Relaxed structures from a DFT study of these cases:
- MoCl5 adsorbed on a full inhibitor layer of iodoethane (bound by EtI → C2H4* + I* + ½ H2; 2.7 per nm²) on bare W(110)
- the reaction MoCl5 → MoCl5* (between the inhibitors) at a full inhibitor layer of iodoethane (bound by EtI → C2H4* + I* + ½ H2; 2.7 per nm²) on bare W(110)
- the reaction [I]* + MoCl5 → Cl* + [I]MoCl4* at a full inhibitor layer of iodoethane (bound by EtI → C2H4* + I* + ½ H2; 2.7 per nm²) on bare W(110)
- MoCl5 adsorbed on a full inhibitor layer of iodoethane (bound by EtI → C2H4* + I* + ½ H2; 2.7 per nm²), less one molecule per cell, on bare W(110)
- the reaction MoCl5 → MoCl4* + Cl* at a full inhibitor layer of iodoethane (bound by EtI → C2H4* + I* + ½ H2; 2.7 per nm²), less one molecule per cell, on bare W(110)

They can include metastable forms and reference structures, such as a clean host or a free molecule. Learned potentials proposed many of the starting structures, and made any amorphous part.

A slab (C6H12I3W84), relaxed in r2SCAN+rVV10 with the first 42 atoms held:
105
Lattice="12.9382 0 0 -5.9863 11.47 0 0 0 22.5" pbc="T T F"
W 3.862 0.273 6
W 11.586 0.819 6
W 6.373 1.365 6
W 1.159 1.912 6
W 8.883 2.458 6
W 3.669 3.004 6
W -1.545 3.55 6
W 6.179 4.096 6
W 0.965 4.643 6
W 8.69 5.189 6
W 3.476 5.735 6
W -1.738 6.281 6
W 5.986 6.827 6
W 0.772 7.374 6
W 8.497 7.92 6
W 3.283 8.466 6
W -1.931 9.012 6
W 5.793 9.558 6
W 0.579 10.104 6
W -4.635 10.651 6
W 3.09 11.197 6
W 0 0 8.235
W 7.724 0.546 8.235
W 2.51 1.092 8.235
W 10.235 1.639 8.235
W 5.021 2.185 8.235
W -0.193 2.731 8.235
W 7.531 3.277 8.235
W 2.317 3.823 8.235
W 10.042 4.37 8.235
W 4.828 4.916 8.235
W -0.386 5.462 8.235
W 7.338 6.008 8.235
W 2.124 6.554 8.235
W -3.09 7.101 8.235
W 4.635 7.647 8.235
W -0.579 8.193 8.235
W 7.145 8.739 8.235
W 1.931 9.285 8.235
W -3.283 9.832 8.235
W 4.441 10.378 8.235
W -0.772 10.924 8.235
W 8.89 2.462 10.448
W 3.849 0.271 10.485
W 11.589 0.808 10.476
W 6.373 1.371 10.479
W 1.156 1.915 10.457
W 3.663 3 10.476
W -1.551 3.545 10.468
W 6.182 4.103 10.476
W 0.967 4.637 10.457
W 8.69 5.187 10.495
W 3.467 5.763 10.459
W -1.726 6.271 10.455
W 5.998 6.817 10.464
W 0.769 7.383 10.475
W 8.499 7.917 10.477
W 3.279 8.487 10.492
W -1.931 8.998 10.483
W 5.783 9.543 10.46
W 0.57 10.106 10.466
W -4.616 10.648 10.482
W 3.083 11.195 10.479
W -0.004 0.044 12.625
W 7.739 0.551 12.59
W -0.189 2.73 12.609
W 2.326 3.81 12.616
W 10.028 4.351 12.642
W 4.805 4.938 12.612
W -0.394 5.459 12.614
W 2.097 6.515 12.628
W -0.591 8.162 12.618
W 7.149 8.705 12.581
W -0.753 10.877 12.642
W 2.53 1.118 12.711
W 10.242 1.665 12.66
W 5.021 2.146 12.654
W 7.491 3.286 12.713
W 7.315 5.963 12.712
W -3.07 7.078 12.654
W 1.946 9.254 12.696
W -3.266 9.835 12.713
W 4.501 10.437 12.733
W 4.616 7.675 12.774
C 6.237 4.532 14.42
C 2.901 7.707 14.389
C 6.33 3.035 14.532
C 10.421 0.226 14.599
H 5.116 4.803 14.566
C 5.712 10.973 14.571
H 12.578 0.201 14.683
H 10.551 1.344 14.723
H 5.304 2.576 14.705
H 2.319 6.787 14.707
H 2.327 8.579 14.779
C 4.307 7.684 14.916
I 8.27 7.6 14.959
I 0.815 10.939 15.051
H 6.725 5.097 15.216
H 5.854 10.128 15.239
I -3.254 11.295 15.205
H 6.951 2.621 15.327
H 3.665 11.362 15.289
H 4.558 6.771 15.456
H 4.577 8.563 15.495

A slab (C6Cl5H12I3MoW84, net moment 0.7 μB), relaxed in r2SCAN+rVV10 with the first 42 atoms held:
111
Lattice="12.9382 0 0 -5.9863 11.47 0 0 0 25" pbc="T T F"
W 3.862 0.273 6
W 11.586 0.819 6
W 6.373 1.365 6
W 1.159 1.912 6
W 8.883 2.458 6
W 3.669 3.004 6
W -1.545 3.55 6
W 6.179 4.096 6
W 0.965 4.643 6
W 8.69 5.189 6
W 3.476 5.735 6
W -1.738 6.281 6
W 5.986 6.827 6
W 0.772 7.374 6
W 8.497 7.92 6
W 3.283 8.466 6
W -1.931 9.012 6
W 5.793 9.558 6
W 0.579 10.104 6
W -4.635 10.651 6
W 3.09 11.197 6
W 0 0 8.235
W 7.724 0.546 8.235
W 2.51 1.092 8.235
W 10.235 1.639 8.235
W 5.021 2.185 8.235
W -0.193 2.731 8.235
W 7.531 3.277 8.235
W 2.317 3.823 8.235
W 10.042 4.37 8.235
W 4.828 4.916 8.235
W -0.386 5.462 8.235
W 7.338 6.008 8.235
W 2.124 6.554 8.235
W -3.09 7.101 8.235
W 4.635 7.647 8.235
W -0.579 8.193 8.235
W 7.145 8.739 8.235
W 1.931 9.285 8.235
W -3.283 9.832 8.235
W 4.441 10.378 8.235
W -0.772 10.924 8.235
W 1.155 1.923 10.443
W 8.888 2.45 10.435
W 3.691 2.998 10.447
W 3.858 0.26 10.46
W 11.59 0.813 10.474
W 6.385 1.366 10.489
W -1.544 3.561 10.482
W 6.174 4.102 10.459
W 0.962 4.636 10.469
W 8.688 5.177 10.477
W 3.479 5.743 10.491
W -1.748 6.308 10.471
W 5.981 6.812 10.45
W 0.76 7.379 10.494
W 8.488 7.93 10.468
W 3.279 8.479 10.493
W -1.931 9.019 10.498
W 5.782 9.536 10.469
W 0.57 10.09 10.49
W -4.628 10.648 10.454
W 3.084 11.188 10.47
W 0.036 0.035 12.589
W 7.763 0.6 12.596
W 2.485 1.053 12.605
W 10.257 1.64 12.635
W 5.033 2.185 12.578
W 2.353 3.775 12.633
W 9.993 4.288 12.599
W 7.302 5.982 12.59
W 2.062 6.511 12.639
W 7.127 8.665 12.61
W -3.267 9.832 12.639
W -0.169 2.732 12.748
W 4.815 4.912 12.703
W -0.401 5.502 12.703
W -3.1 7.094 12.683
W 1.968 9.263 12.679
W 4.519 10.435 12.725
W 7.511 3.265 12.792
W 4.617 7.654 12.77
W -0.591 8.221 12.802
W -0.789 10.903 12.762
C 2.918 7.793 14.328
C 6.77 4.806 14.47
C 5.801 10.936 14.53
H 12.7 0.121 14.648
C 10.514 0.188 14.587
Cl -2.247 5.517 14.561
H 2.285 6.874 14.628
H 10.595 1.297 14.731
Mo 0.991 4.575 14.673
H 7.368 5.717 14.743
H 2.327 8.647 14.733
C 7.419 3.539 14.928
Cl 3.443 4.402 14.92
H 5.773 4.954 14.903
C 4.285 7.718 14.919
I 3.909 0.915 14.956
I -4.226 8.656 15.009
I 1.15 11.035 15.038
Cl -0.621 8.199 15.147
H 5.935 10.083 15.19
Cl -0.361 2.704 15.272
H 3.786 11.293 15.292
H 8.376 3.667 15.43
H 6.761 2.872 15.484
H 4.484 6.823 15.501
H 4.58 8.612 15.465
Cl 0.957 5.537 16.824

A slab (C6Cl5H12I3MoW84, net moment 0.8 μB), relaxed in r2SCAN+rVV10 with the first 42 atoms held:
111
Lattice="12.9382 0 0 -5.9863 11.47 0 0 0 25" pbc="T T F"
W 3.862 0.273 6
W 11.586 0.819 6
W 6.373 1.365 6
W 1.159 1.912 6
W 8.883 2.458 6
W 3.669 3.004 6
W -1.545 3.55 6
W 6.179 4.096 6
W 0.965 4.643 6
W 8.69 5.189 6
W 3.476 5.735 6
W -1.738 6.281 6
W 5.986 6.827 6
W 0.772 7.374 6
W 8.497 7.92 6
W 3.283 8.466 6
W -1.931 9.012 6
W 5.793 9.558 6
W 0.579 10.104 6
W -4.635 10.651 6
W 3.09 11.197 6
W 0 0 8.235
W 7.724 0.546 8.235
W 2.51 1.092 8.235
W 10.235 1.639 8.235
W 5.021 2.185 8.235
W -0.193 2.731 8.235
W 7.531 3.277 8.235
W 2.317 3.823 8.235
W 10.042 4.37 8.235
W 4.828 4.916 8.235
W -0.386 5.462 8.235
W 7.338 6.008 8.235
W 2.124 6.554 8.235
W -3.09 7.101 8.235
W 4.635 7.647 8.235
W -0.579 8.193 8.235
W 7.145 8.739 8.235
W 1.931 9.285 8.235
W -3.283 9.832 8.235
W 4.441 10.378 8.235
W -0.772 10.924 8.235
W 8.903 2.472 10.446
W 5.992 6.818 10.45
W 3.86 0.277 10.471
W 11.594 0.813 10.47
W 6.379 1.365 10.473
W 1.168 1.936 10.471
W 3.676 3.001 10.459
W -1.551 3.555 10.485
W 6.191 4.106 10.461
W 0.957 4.627 10.477
W 8.69 5.181 10.484
W 3.454 5.744 10.481
W -1.738 6.299 10.454
W 0.765 7.369 10.489
W 8.49 7.921 10.463
W 3.267 8.477 10.497
W -1.929 9.019 10.472
W 5.776 9.537 10.45
W 0.557 10.088 10.496
W -4.622 10.652 10.46
W 3.077 11.189 10.467
W 7.756 0.579 12.573
W 2.553 1.102 12.64
W 10.25 1.647 12.638
W 5.056 2.167 12.615
W 4.859 4.955 12.584
W -3.119 7.138 12.568
W 7.136 8.702 12.585
W -3.296 9.845 12.648
W -5.977 11.467 12.586
W -0.149 2.676 12.711
W 7.501 3.299 12.7
W 10.039 4.306 12.682
W -0.406 5.467 12.665
W 7.328 5.988 12.698
W 2.072 6.484 12.661
W 1.942 9.233 12.687
W 4.498 10.426 12.715
W -0.773 10.917 12.69
W 2.397 3.786 12.772
W 4.602 7.663 12.768
W -0.613 8.191 12.792
C 6.285 4.553 14.415
C 2.91 7.778 14.353
C 6.336 3.055 14.519
C 5.746 10.896 14.537
C 10.47 0.173 14.589
H 5.2 4.89 14.564
H 12.649 0.059 14.664
H 10.583 1.278 14.743
H 5.314 2.605 14.699
H 2.307 6.869 14.68
H 2.325 8.645 14.752
Mo 0.657 4.648 14.857
Cl -1.868 5.097 14.86
C 4.293 7.705 14.914
I 8.249 7.604 14.971
I 0.942 11.097 15.03
Cl -0.866 8.203 15.097
I -2.989 11.273 15.084
Cl -0.108 2.45 15.223
Cl 2.877 3.798 15.213
H 6.806 5.093 15.208
H 5.863 10.032 15.186
H 6.963 2.631 15.306
H 3.715 11.286 15.27
H 4.496 6.792 15.472
H 4.591 8.581 15.484
Cl 0.954 6.018 16.719
